Relaxed surfaces of SrMgO2 (Pnma)

Miller indices refer to the conventional cell with roughly a = 5.7 Å, b = 3.4 Å, c = 10.8 Å. A slab's termination, or an adsorbate's site, needn't be the most stable one. Unless it was free, the lattice is the bulk crystal's, which may come from another functional.

A (102) slab (12 Mg, 24 O and 12 Sr atoms), relaxed in r2SCAN:
48
Lattice="3.4162 0 0 0 15.75 0 0 0 26.2643" pbc="T T F"
Sr 2.562 0.703 7.765
O 0.854 2.439 7.789
Sr 2.562 4.415 8.012
O 0.854 14.395 8.211
Mg 2.562 13.174 8.516
O 2.562 11.153 8.646
O 2.562 6.966 8.675
Mg 2.562 9.139 8.828
O 0.854 4.53 9.7
Mg 0.854 6.836 9.659
O 0.854 8.933 9.941
Mg 0.854 2.504 9.967
O 2.562 1.401 10.132
Sr 0.854 11.388 10.393
O 2.562 13.282 10.585
Sr 0.854 15.084 10.709
Sr 2.562 4.823 11.617
O 0.854 6.58 11.755
Sr 2.562 8.49 11.92
O 0.854 2.743 12.118
Mg 2.562 1.637 12.372
O 2.562 10.986 12.549
O 2.562 15.369 12.533
Mg 2.562 13.159 12.625
Mg 0.854 10.87 13.639
O 0.854 8.66 13.731
O 0.854 13.044 13.715
Mg 0.854 6.642 13.893
O 2.562 5.537 14.146
Sr 0.854 15.539 14.344
O 2.562 1.699 14.509
Sr 0.854 3.456 14.648
Sr 2.562 8.946 15.555
O 0.854 10.747 15.679
Sr 2.562 12.642 15.872
O 0.854 6.878 16.133
Mg 2.562 5.775 16.298
O 2.562 15.096 16.323
Mg 2.562 1.443 16.605
O 2.562 3.749 16.564
Mg 0.854 14.89 17.437
O 0.854 1.313 17.589
O 0.854 12.876 17.619
Mg 0.854 10.855 17.748
O 2.562 9.634 18.053
Sr 0.854 3.864 18.252
O 2.562 5.84 18.475
Sr 0.854 7.576 18.499

A (001) slab (4 Mg, 8 O and 4 Sr atoms), relaxed in r2SCAN:
16
Lattice="3.4162 0 0 0 5.7095 0 0 0 25.7263" pbc="T T F"
O 0.854 3.852 8.069
Mg 2.562 3.477 8.741
Sr 0.854 0.454 8.925
O 2.562 1.943 10.043
O 2.562 4.906 10.225
Sr 0.854 3.38 11.279
Mg 2.562 0.512 11.705
O 0.854 1.187 12.597
O 2.562 4.523 13.129
Mg 0.854 5.198 14.021
Sr 2.562 2.329 14.447
O 0.854 0.803 15.502
O 0.854 3.767 15.683
Sr 2.562 5.255 16.801
Mg 0.854 2.233 16.985
O 2.562 1.857 17.657

A (103) slab (16 Mg, 32 O and 16 Sr atoms), relaxed in r2SCAN with the first 28 atoms held:
64
Lattice="3.4162 0 0 0 20.2745 0 0 0 28.9913" pbc="T T F"
O 2.562 12.198 12.127
Mg 2.562 3.961 12.245
Sr 2.562 19.467 12.429
O 2.562 1.782 12.567
O 0.854 17.602 12.655
Sr 2.562 15.79 12.9
Sr 0.854 10.288 13.037
O 2.562 8.476 13.282
O 0.854 4.022 13.369
Sr 0.854 6.611 13.507
Mg 0.854 1.842 13.691
O 0.854 13.881 13.81
Mg 2.562 12.839 14.235
O 0.854 20.02 14.173
O 2.562 10.882 14.818
Mg 0.854 18.063 14.756
O 2.562 17.021 15.182
Mg 2.562 8.785 15.3
Sr 2.562 4.016 15.484
O 2.562 6.605 15.622
O 0.854 2.151 15.709
Sr 2.562 0.339 15.955
Sr 0.854 15.112 16.091
O 2.562 13.299 16.337
O 0.854 8.846 16.424
Sr 0.854 11.435 16.562
Mg 0.854 6.666 16.746
O 0.854 18.704 16.864
Mg 2.562 2.747 7.928
O 0.854 3.609 7.875
O 2.562 0.95 8.714
Mg 2.562 19.385 9.31
Sr 2.562 14.77 9.429
O 0.854 12.766 9.6
O 2.562 17.254 9.589
Sr 0.854 5.123 9.706
Sr 2.562 11.119 9.869
Sr 0.854 1.719 10.28
O 2.562 3.613 10.33
O 0.854 19.435 10.443
Mg 0.854 17.383 10.597
O 0.854 9.188 10.715
O 0.854 15.152 11.09
Mg 2.562 8.139 11.292
O 2.562 6.194 11.543
Mg 0.854 13.247 11.731
Mg 2.562 17.655 17.26
O 0.854 4.433 17.448
Mg 0.854 2.488 17.699
O 2.562 15.75 17.901
O 2.562 1.44 18.276
Mg 2.562 13.519 18.394
O 2.562 11.467 18.548
O 0.854 7.014 18.661
Sr 2.562 8.908 18.711
Sr 0.854 19.782 19.123
Sr 2.562 5.505 19.286
O 0.854 13.647 19.402
O 2.562 18.135 19.391
Sr 0.854 16.132 19.562
Mg 0.854 11.517 19.681
O 0.854 9.677 20.277
O 2.562 7.019 21.116
Mg 0.854 7.88 21.064

A (101) slab (12 Mg, 24 O and 12 Sr atoms), relaxed in r2SCAN with the first 23 atoms held:
48
Lattice="3.4162 0 0 0 12.2583 0 0 0 30.9344" pbc="T T F"
Mg 2.562 6.078 12.125
Mg 0.854 3.521 12.322
O 2.562 8.136 12.752
O 0.854 5.571 13.13
Mg 2.562 10.123 13.222
O 0.854 11.239 13.372
Sr 2.562 1.089 13.535
O 0.854 2.783 14.226
Sr 0.854 7.747 14.54
Sr 2.562 4.511 14.96
O 2.562 9.476 15.274
Sr 0.854 11.169 15.964
O 2.562 1.019 16.127
Mg 0.854 2.135 16.278
O 2.562 6.688 16.37
O 0.854 4.122 16.747
Mg 2.562 8.737 17.177
Mg 0.854 6.18 17.375
O 2.562 10.796 17.805
O 0.854 8.23 18.182
Mg 2.562 0.525 18.274
O 0.854 1.64 18.425
Sr 2.562 3.748 18.588
O 2.562 5.709 7.813
Mg 2.562 7.55 8.274
O 0.854 8.8 8.411
Sr 2.562 10.729 8.544
O 0.854 0.081 9.193
Sr 0.854 5.199 9.244
Sr 2.562 1.743 9.959
O 2.562 6.881 10.286
Sr 0.854 8.501 10.946
O 2.562 10.633 11.082
O 2.562 3.927 11.306
Mg 0.854 11.688 11.256
O 0.854 1.415 11.672
O 0.854 5.384 19.25
Sr 0.854 10.38 19.594
Sr 2.562 7.096 19.998
O 2.562 12.25 20.531
Sr 0.854 1.634 21.021
O 2.562 9.214 21.106
O 2.562 3.616 21.162
Mg 0.854 4.859 21.268
O 0.854 6.751 21.753
Mg 0.854 8.657 22.186
Mg 2.562 10.947 22.172
O 0.854 10.567 22.851

A (101) slab (24 Mg, 48 O and 24 Sr atoms), relaxed in r2SCAN:
96
Lattice="6.8323 0 0 0 12.2583 0 0 0 30.9775" pbc="T T F"
Sr 4.473 5.307 7.912
Sr 2.518 1.982 8.352
O 2.814 6.847 8.481
O 5.92 6.934 8.488
Sr 0.932 8.398 8.999
Sr 4.318 8.621 9.148
O 2.571 10.727 9.279
O 5.978 10.668 9.382
O 2.624 3.987 9.569
O 5.885 4.162 9.667
Mg 0.843 11.619 9.667
Mg 4.286 11.662 9.684
O 0.929 1.322 9.771
O 4.153 1.353 9.804
Mg 2.581 6.092 10.314
Mg 0.803 3.682 10.43
Mg 6.014 6.13 10.362
Mg 4.284 3.542 10.557
O 2.55 8.201 10.956
O 6.012 8.162 10.994
O 0.896 5.617 11.358
O 4.244 5.622 11.421
Mg 2.554 10.113 11.532
Mg 6.004 10.102 11.521
Sr 5.991 1.149 11.617
O 0.865 11.249 11.672
O 4.271 11.218 11.663
Sr 2.539 1.108 11.764
O 0.837 2.794 12.328
O 4.274 2.748 12.398
Sr 0.87 7.746 12.763
Sr 4.271 7.75 12.763
Sr 2.556 4.515 13.132
Sr 5.974 4.518 13.132
O 2.563 9.486 13.524
O 5.989 9.484 13.524
Sr 0.849 11.189 14.231
Sr 4.282 11.186 14.214
O 2.558 1.04 14.336
O 5.98 1.027 14.315
Mg 0.841 2.129 14.467
Mg 4.279 2.13 14.453
O 2.56 6.682 14.582
O 5.978 6.684 14.58
O 0.846 4.101 14.919
O 4.273 4.106 14.921
Mg 2.564 8.743 15.408
Mg 5.98 8.74 15.408
Mg 0.852 6.175 15.569
Mg 4.268 6.177 15.57
O 2.57 10.817 16.059
O 5.976 10.812 16.057
O 0.856 8.235 16.395
O 4.27 8.233 16.398
Mg 2.575 0.53 16.511
Mg 5.969 0.529 16.524
O 0.858 1.619 16.641
O 4.269 1.633 16.662
Sr 2.567 3.729 16.747
Sr 5.966 3.732 16.764
O 0.853 5.431 17.453
O 4.26 5.433 17.454
Sr 0.861 10.402 17.846
Sr 4.274 10.4 17.845
Sr 2.546 7.171 18.214
Sr 5.977 7.168 18.215
O 2.579 12.124 18.649
O 5.974 12.169 18.58
Sr 0.878 1.551 19.214
O 2.551 3.669 19.305
O 5.977 3.7 19.315
Sr 4.257 1.51 19.361
Mg 0.862 4.805 19.445
Mg 4.245 4.815 19.457
O 2.52 9.301 19.62
O 6.004 9.296 19.557
O 0.866 6.717 20.021
O 4.236 6.756 19.983
Mg 5.964 11.376 20.421
Mg 2.613 11.236 20.547
Mg 4.235 8.787 20.616
Mg 0.835 8.825 20.663
O 2.487 1.337 21.207
O 6.095 1.306 21.173
Mg 2.574 3.299 21.311
Mg 5.963 3.255 21.294
O 4.363 10.756 21.31
O 0.792 10.931 21.409
O 4.271 4.25 21.595
O 0.845 4.19 21.698
Sr 5.93 6.297 21.829
Sr 2.484 6.52 21.978
O 4.328 7.984 22.489
O 0.602 8.07 22.496
Sr 0.898 0.677 22.626
Sr 5.776 9.611 23.065
